Relaxed structures from a DFT study of SiI3N(C(CH3)(NCH(CH3)2))(CH(CH3)2) adsorbed on Co/Si-terminated CoSi(100)

They can include metastable forms and reference structures, such as a clean host or a free molecule. Learned potentials proposed many of the starting structures, and made any amorphous part.

A slab (C8Co64H17I3N2Si65), relaxed in rev-vdW-DF2 with the first 64 atoms held:
159
Lattice="12.4992 0 0 0 12.4992 0 0 0 27.5" pbc="T T F"
Co 0 2.219 6
Co 6.25 2.219 6
Co 3.125 5.344 6
Co 9.374 5.344 6
Co 0 8.469 6
Co 6.25 8.469 6
Co 3.125 11.594 6
Co 9.374 11.594 6
Si 0.983 0 6.055
Si 7.232 0 6.055
Si 4.107 3.125 6.055
Si 10.357 3.125 6.055
Si 0.983 6.25 6.055
Si 7.232 6.25 6.055
Si 4.107 9.374 6.055
Si 10.357 9.374 6.055
Si 4.687 0.58 6.874
Si 10.937 0.58 6.874
Co 2.468 1.562 6.929
Co 8.718 1.562 6.929
Si 1.562 3.704 6.874
Si 7.812 3.704 6.874
Co 5.593 4.687 6.929
Co 11.842 4.687 6.929
Si 4.687 6.829 6.874
Si 10.937 6.829 6.874
Co 2.468 7.812 6.929
Co 8.718 7.812 6.929
Si 1.562 9.954 6.874
Si 7.812 9.954 6.874
Co 5.593 10.937 6.929
Co 11.842 10.937 6.929
Co 4.687 2.468 8.21
Co 10.937 2.468 8.21
Co 1.562 5.593 8.21
Co 7.812 5.593 8.21
Co 4.687 8.718 8.21
Co 10.937 8.718 8.21
Co 1.562 11.842 8.21
Co 7.812 11.842 8.21
Si 0.58 1.562 8.264
Si 6.829 1.562 8.264
Si 3.704 4.687 8.264
Si 9.954 4.687 8.264
Si 0.58 7.812 8.264
Si 6.829 7.812 8.264
Si 3.704 10.937 8.264
Si 9.954 10.937 8.264
Co 5.344 0 9.138
Co 11.594 0 9.138
Si 3.125 0.983 9.084
Si 9.374 0.983 9.084
Co 2.219 3.125 9.138
Co 8.469 3.125 9.138
Si 0 4.107 9.084
Si 6.25 4.107 9.084
Co 5.344 6.25 9.138
Co 11.594 6.25 9.138
Si 3.125 7.232 9.084
Si 9.374 7.232 9.084
Co 2.219 9.374 9.138
Co 8.469 9.374 9.138
Si 0 10.357 9.084
Si 6.25 10.357 9.084
Co 0.025 2.222 10.416
Co 6.269 2.216 10.419
Co 3.13 5.331 10.428
Co 9.39 5.344 10.427
Co 0.012 8.474 10.428
Co 6.258 8.463 10.426
Co 3.146 11.593 10.424
Co 9.39 11.598 10.43
Si 7.238 -0.001 10.495
Si 4.109 3.121 10.485
Si 10.368 3.138 10.47
Si 0.98 6.231 10.497
Si 7.231 6.247 10.482
Si 4.107 9.367 10.495
Si 10.361 9.381 10.492
Si 0.994 12.497 10.482
Si 4.712 0.562 11.296
Si 10.959 0.567 11.304
Co 2.496 1.543 11.322
Co 8.722 1.566 11.32
Si 1.568 3.679 11.34
Si 7.827 3.695 11.32
Co 5.605 4.656 11.303
Co 11.849 4.674 11.348
Si 4.686 6.807 11.304
Si 10.946 6.82 11.315
Co 2.481 7.769 11.305
Co 8.724 7.794 11.297
Si 1.579 9.938 11.304
Si 7.817 9.946 11.302
Co 5.617 10.901 11.311
Co 11.854 10.937 11.35
Co 10.984 2.475 12.547
Co 4.757 2.482 12.596
Co 1.57 5.571 12.621
Co 7.842 5.612 12.594
Co 4.721 8.717 12.614
Co 10.969 8.737 12.609
Co 1.618 11.855 12.594
Co 7.868 11.864 12.624
Si 0.587 1.539 12.77
Si 3.698 4.64 12.837
Si 9.972 4.661 12.818
Si 0.598 7.772 12.799
Si 6.845 7.783 12.846
Si 9.989 10.904 12.849
Si 6.866 1.546 12.851
Si 3.738 10.899 12.851
Si 9.473 0.932 13.415
Co 5.319 6.177 13.415
Si 9.432 7.192 13.433
Co 2.207 9.303 13.406
Co 8.453 9.321 13.411
Co 5.35 12.437 13.401
Si 3.25 0.903 13.452
Co 2.231 2.979 13.49
Co 8.504 3.024 13.513
Si 6.337 4.069 13.454
Co 11.562 6.197 13.477
Si 3.195 7.157 13.472
Si 0.11 10.298 13.477
Si 6.345 10.305 13.468
Co 11.6 12.429 13.52
Si 0.031 4.017 13.632
H 11.384 6.273 15.354
H 0.278 7.484 15.448
I 11.882 0.405 16.017
I 2.462 3.008 16.009
I 9.067 3.365 15.975
C 11.972 6.993 16.006
Si 11.896 3.112 16.068
H 11.244 7.751 16.333
H 0.644 5.365 16.794
C 0.045 6.214 17.185
H 1.814 7.461 17.374
N 11.929 3.447 17.791
N 11.453 5.793 18.041
C 0.975 7.12 18
H 0.84 1.967 18.112
C 11.221 4.572 18.334
H 0.424 7.998 18.369
C 0.187 2.585 18.749
H 11.055 1.139 18.938
H 1.382 6.58 18.866
H 1.778 4.045 19.028
H 9.569 3.381 19.095
C 10.129 4.293 19.339
H 9.453 5.155 19.371
C 11.817 1.621 19.566
C 1.096 3.434 19.637
H 12.458 0.832 19.987
H 1.7 2.783 20.285
H 0.513 4.107 20.284
H 10.558 4.166 20.345
H 11.312 2.12 20.403

A slab (C8Co64H17I3N2Si65), relaxed in rev-vdW-DF2 with the first 64 atoms held:
159
Lattice="12.4992 0 0 0 12.4992 0 0 0 27.5" pbc="T T F"
Co 0 2.219 6
Co 6.25 2.219 6
Co 3.125 5.344 6
Co 9.374 5.344 6
Co 0 8.469 6
Co 6.25 8.469 6
Co 3.125 11.594 6
Co 9.374 11.594 6
Si 0.983 0 6.055
Si 7.232 0 6.055
Si 4.107 3.125 6.055
Si 10.357 3.125 6.055
Si 0.983 6.25 6.055
Si 7.232 6.25 6.055
Si 4.107 9.374 6.055
Si 10.357 9.374 6.055
Si 4.687 0.58 6.874
Si 10.937 0.58 6.874
Co 2.468 1.562 6.929
Co 8.718 1.562 6.929
Si 1.562 3.704 6.874
Si 7.812 3.704 6.874
Co 5.593 4.687 6.929
Co 11.842 4.687 6.929
Si 4.687 6.829 6.874
Si 10.937 6.829 6.874
Co 2.468 7.812 6.929
Co 8.718 7.812 6.929
Si 1.562 9.954 6.874
Si 7.812 9.954 6.874
Co 5.593 10.937 6.929
Co 11.842 10.937 6.929
Co 4.687 2.468 8.21
Co 10.937 2.468 8.21
Co 1.562 5.593 8.21
Co 7.812 5.593 8.21
Co 4.687 8.718 8.21
Co 10.937 8.718 8.21
Co 1.562 11.842 8.21
Co 7.812 11.842 8.21
Si 0.58 1.562 8.264
Si 6.829 1.562 8.264
Si 3.704 4.687 8.264
Si 9.954 4.687 8.264
Si 0.58 7.812 8.264
Si 6.829 7.812 8.264
Si 3.704 10.937 8.264
Si 9.954 10.937 8.264
Co 5.344 0 9.138
Co 11.594 0 9.138
Si 3.125 0.983 9.084
Si 9.374 0.983 9.084
Co 2.219 3.125 9.138
Co 8.469 3.125 9.138
Si 0 4.107 9.084
Si 6.25 4.107 9.084
Co 5.344 6.25 9.138
Co 11.594 6.25 9.138
Si 3.125 7.232 9.084
Si 9.374 7.232 9.084
Co 2.219 9.374 9.138
Co 8.469 9.374 9.138
Si 0 10.357 9.084
Si 6.25 10.357 9.084
Co 0.008 2.208 10.424
Co 6.266 2.216 10.423
Co 3.134 5.341 10.428
Co 9.387 5.347 10.427
Co 0.02 8.467 10.423
Co 6.263 8.474 10.428
Co 3.143 11.588 10.422
Co 9.401 11.6 10.422
Si 7.244 0.009 10.468
Si 4.11 3.124 10.482
Si 10.352 3.112 10.496
Si 0.98 6.244 10.495
Si 7.237 6.252 10.489
Si 4.112 9.373 10.496
Si 10.366 9.373 10.488
Si 0.986 12.494 10.485
Si 4.702 0.572 11.318
Si 10.941 0.557 11.331
Co 2.489 1.535 11.295
Co 8.73 1.547 11.348
Si 1.563 3.689 11.301
Si 7.828 3.69 11.32
Co 11.85 4.644 11.309
Co 5.599 4.67 11.297
Si 4.693 6.823 11.303
Si 10.948 6.808 11.305
Co 2.49 7.78 11.313
Co 8.727 7.806 11.342
Si 1.58 9.937 11.3
Si 7.839 9.937 11.306
Co 5.596 10.941 11.325
Co 11.864 10.918 11.327
Co 7.855 11.841 12.549
Co 10.952 2.449 12.611
Co 4.729 2.494 12.601
Co 1.596 5.597 12.613
Co 7.842 5.605 12.604
Co 4.742 8.741 12.627
Co 10.989 8.723 12.594
Co 1.629 11.858 12.597
Si 0.59 1.54 12.79
Si 6.844 1.52 12.783
Si 9.96 4.631 12.841
Si 3.721 4.665 12.848
Si 0.607 7.776 12.85
Si 6.863 7.774 12.841
Si 3.734 10.918 12.844
Si 9.976 10.91 12.828
Si 3.21 0.949 13.447
Co 2.2 3.058 13.414
Si 6.317 4.071 13.436
Co 5.332 6.194 13.415
Co 11.573 6.176 13.408
Co 2.216 9.316 13.408
Si 6.353 10.301 13.417
Co 8.439 3.02 13.505
Si 0.072 4.039 13.47
Si 3.218 7.185 13.471
Si 9.475 7.167 13.477
Co 8.469 9.288 13.508
Si 0.106 10.288 13.455
Co 5.372 12.401 13.519
Co 11.614 12.419 13.473
Si 9.415 0.854 13.619
H 12.406 12.371 15.158
H 11.511 1.438 15.618
I 5.804 0.236 16.016
C 12.17 0.632 15.964
I 8.551 3.21 16.035
I 8.688 9.783 15.994
Si 8.5 0.267 16.117
H 0.65 1.077 16.209
H 10.727 11.746 16.739
H 0.47 10.723 17.035
C 11.557 12.369 17.136
C 0.076 11.43 17.782
N 8.788 0.231 17.852
N 11.105 0.843 18.107
H 7.371 11.248 18.12
H 0.914 12.01 18.199
C 9.872 0.978 18.423
H 12.115 10.851 18.595
C 7.941 11.92 18.78
H 6.418 0.983 18.954
H 9.478 10.405 19.08
H 8.623 2.563 19.213
C 9.531 2.004 19.475
C 6.913 0.229 19.583
H 10.38 2.689 19.581
C 8.811 11.041 19.679
H 6.14 12.045 19.964
H 8.173 10.388 20.293
H 7.36 0.739 20.445
H 9.43 11.645 20.359
H 9.359 1.525 20.451

A slab (C8Co64H17I3N2Si65), relaxed in rev-vdW-DF2 with the first 64 atoms held:
159
Lattice="12.4992 0 0 0 12.4992 0 0 0 27.5" pbc="T T F"
Co 0 2.219 6
Co 6.25 2.219 6
Co 3.125 5.344 6
Co 9.374 5.344 6
Co 0 8.469 6
Co 6.25 8.469 6
Co 3.125 11.594 6
Co 9.374 11.594 6
Si 0.983 0 6.055
Si 7.232 0 6.055
Si 4.107 3.125 6.055
Si 10.357 3.125 6.055
Si 0.983 6.25 6.055
Si 7.232 6.25 6.055
Si 4.107 9.374 6.055
Si 10.357 9.374 6.055
Si 4.687 0.58 6.874
Si 10.937 0.58 6.874
Co 2.468 1.562 6.929
Co 8.718 1.562 6.929
Si 1.562 3.704 6.874
Si 7.812 3.704 6.874
Co 5.593 4.687 6.929
Co 11.842 4.687 6.929
Si 4.687 6.829 6.874
Si 10.937 6.829 6.874
Co 2.468 7.812 6.929
Co 8.718 7.812 6.929
Si 1.562 9.954 6.874
Si 7.812 9.954 6.874
Co 5.593 10.937 6.929
Co 11.842 10.937 6.929
Co 4.687 2.468 8.21
Co 10.937 2.468 8.21
Co 1.562 5.593 8.21
Co 7.812 5.593 8.21
Co 4.687 8.718 8.21
Co 10.937 8.718 8.21
Co 1.562 11.842 8.21
Co 7.812 11.842 8.21
Si 0.58 1.562 8.264
Si 6.829 1.562 8.264
Si 3.704 4.687 8.264
Si 9.954 4.687 8.264
Si 0.58 7.812 8.264
Si 6.829 7.812 8.264
Si 3.704 10.937 8.264
Si 9.954 10.937 8.264
Co 5.344 0 9.138
Co 11.594 0 9.138
Si 3.125 0.983 9.084
Si 9.374 0.983 9.084
Co 2.219 3.125 9.138
Co 8.469 3.125 9.138
Si 0 4.107 9.084
Si 6.25 4.107 9.084
Co 5.344 6.25 9.138
Co 11.594 6.25 9.138
Si 3.125 7.232 9.084
Si 9.374 7.232 9.084
Co 2.219 9.374 9.138
Co 8.469 9.374 9.138
Si 0 10.357 9.084
Si 6.25 10.357 9.084
Co 0.015 2.226 10.43
Co 6.264 2.212 10.424
Co 3.141 5.346 10.424
Co 9.393 5.341 10.429
Co 0.014 8.462 10.426
Co 6.265 8.463 10.422
Co 3.135 11.587 10.427
Co 9.384 11.593 10.425
Si 0.984 0 10.489
Si 4.111 3.116 10.488
Si 10.362 3.131 10.5
Si 7.238 6.245 10.488
Si 0.988 6.251 10.487
Si 4.11 9.374 10.487
Si 10.357 9.376 10.478
Si 7.231 12.497 10.494
Si 4.693 0.561 11.303
Si 10.941 0.578 11.304
Co 2.481 1.534 11.317
Co 8.735 1.536 11.315
Si 1.575 3.694 11.306
Si 7.825 3.691 11.302
Co 5.619 4.655 11.304
Co 11.853 4.69 11.347
Si 4.707 6.817 11.294
Si 10.946 6.819 11.325
Co 2.481 7.803 11.335
Co 8.731 7.791 11.302
Si 1.575 9.942 11.319
Si 7.814 9.946 11.303
Co 5.606 10.906 11.314
Co 11.848 10.922 11.291
Co 4.736 2.477 12.602
Co 10.985 2.491 12.621
Co 1.614 5.61 12.602
Co 7.869 5.613 12.609
Co 4.735 8.726 12.599
Co 10.969 8.745 12.59
Co 1.596 11.848 12.608
Co 7.85 11.86 12.612
Si 6.856 1.534 12.847
Si 3.74 4.658 12.802
Si 0.584 7.778 12.785
Si 6.857 7.798 12.839
Si 3.714 10.885 12.848
Si 9.974 10.927 12.84
Si 0.615 1.537 12.86
Si 9.989 4.671 12.857
Co 2.225 3.068 13.419
Co 8.463 3.072 13.409
Co 5.349 6.186 13.399
Co 8.456 9.329 13.416
Si 0.048 10.324 13.426
Co 5.322 12.435 13.411
Co 11.582 12.451 13.413
Si 3.217 0.926 13.469
Si 9.47 0.944 13.478
Si 0.107 4.058 13.474
Si 6.353 4.058 13.463
Co 11.601 6.192 13.54
Si 3.24 7.152 13.453
Si 9.439 7.214 13.455
Co 2.193 9.256 13.513
Si 6.337 10.314 13.482
H 2.991 3.139 15.682
H 3.971 4.625 15.803
H 1.543 5.093 15.754
H 6.719 6.797 15.949
I 11.638 6.876 16.088
I 2.253 9.48 16.06
C 3.256 3.99 16.345
H 5.996 5.277 16.542
H 4.319 7.166 16.465
H 0.615 3.091 16.685
C 1.99 4.752 16.704
C 6.267 6.304 16.826
H 5.871 9.058 16.847
H 3.755 3.563 17.231
C 5.047 7.102 17.3
Si 1.333 7.405 17.293
C 0.974 3.845 17.405
N 2.317 6.012 17.454
H 7.022 6.25 17.625
C 5.473 8.512 17.716
H 0.102 4.41 17.763
H 4.629 9.084 18.127
H 1.417 3.31 18.255
C 3.321 5.928 18.514
N 4.49 6.422 18.457
H 6.255 8.454 18.488
H 2.982 4.073 19.55
I 0.821 8.39 19.505
C 2.912 5.155 19.741
H 1.876 5.374 20.03
H 3.595 5.398 20.563
